Relaxed structures: Pd5Al3 with Co on 2 of 20 Pd sites and Sn on 1 of 12 Al sites

The cell and atoms relaxed within their starting symmetry. The learned potential PET-MAD chose the sites of any additives.

The crystal (Al11Co2Pd18Sn), relaxed in r2SCAN:
32
Lattice="6.7181 0.053 -0.0512 -1.8176 6.4777 0.0558 -2.53 -3.198 10.4753" pbc="T T T"
Pd 4.525 1.7 0.041
Pd 0.402 2.25 1.142
Pd 2.853 5.521 1.113
Al 2.636 0.554 1.459
Al 5.108 3.84 1.475
Pd 0.407 -0.31 2.396
Pd 2.874 2.953 2.387
Pd 5.001 1.348 2.83
Pd 0.729 4.562 2.835
Al 4.781 -1.038 3.679
Al 0.48 2.195 3.815
Pd 2.568 0.623 4.07
Pd -1.704 3.842 4.163
Pd 2.402 3.346 5.126
Pd -0.075 0.026 5.174
Al 0.283 4.844 5.303
Al -2.122 1.666 5.366
Pd 4.135 -0.55 6.319
Co -0.194 2.702 6.402
Sn 1.891 1.161 6.706
Al -2.32 4.257 6.749
Pd 1.663 -1.33 7.712
Co -2.558 1.98 7.84
Pd -0.515 0.408 8.007
Pd 2.064 3.58 7.959
Al -2.747 -0.51 9.005
Al -0.303 2.812 8.95
Pd -0.545 -2.134 9.366
Pd 1.923 1.114 9.433
Al 4.131 -3.091 10.393
Al -0.146 0.109 10.456
Pd -2.229 1.699 10.481
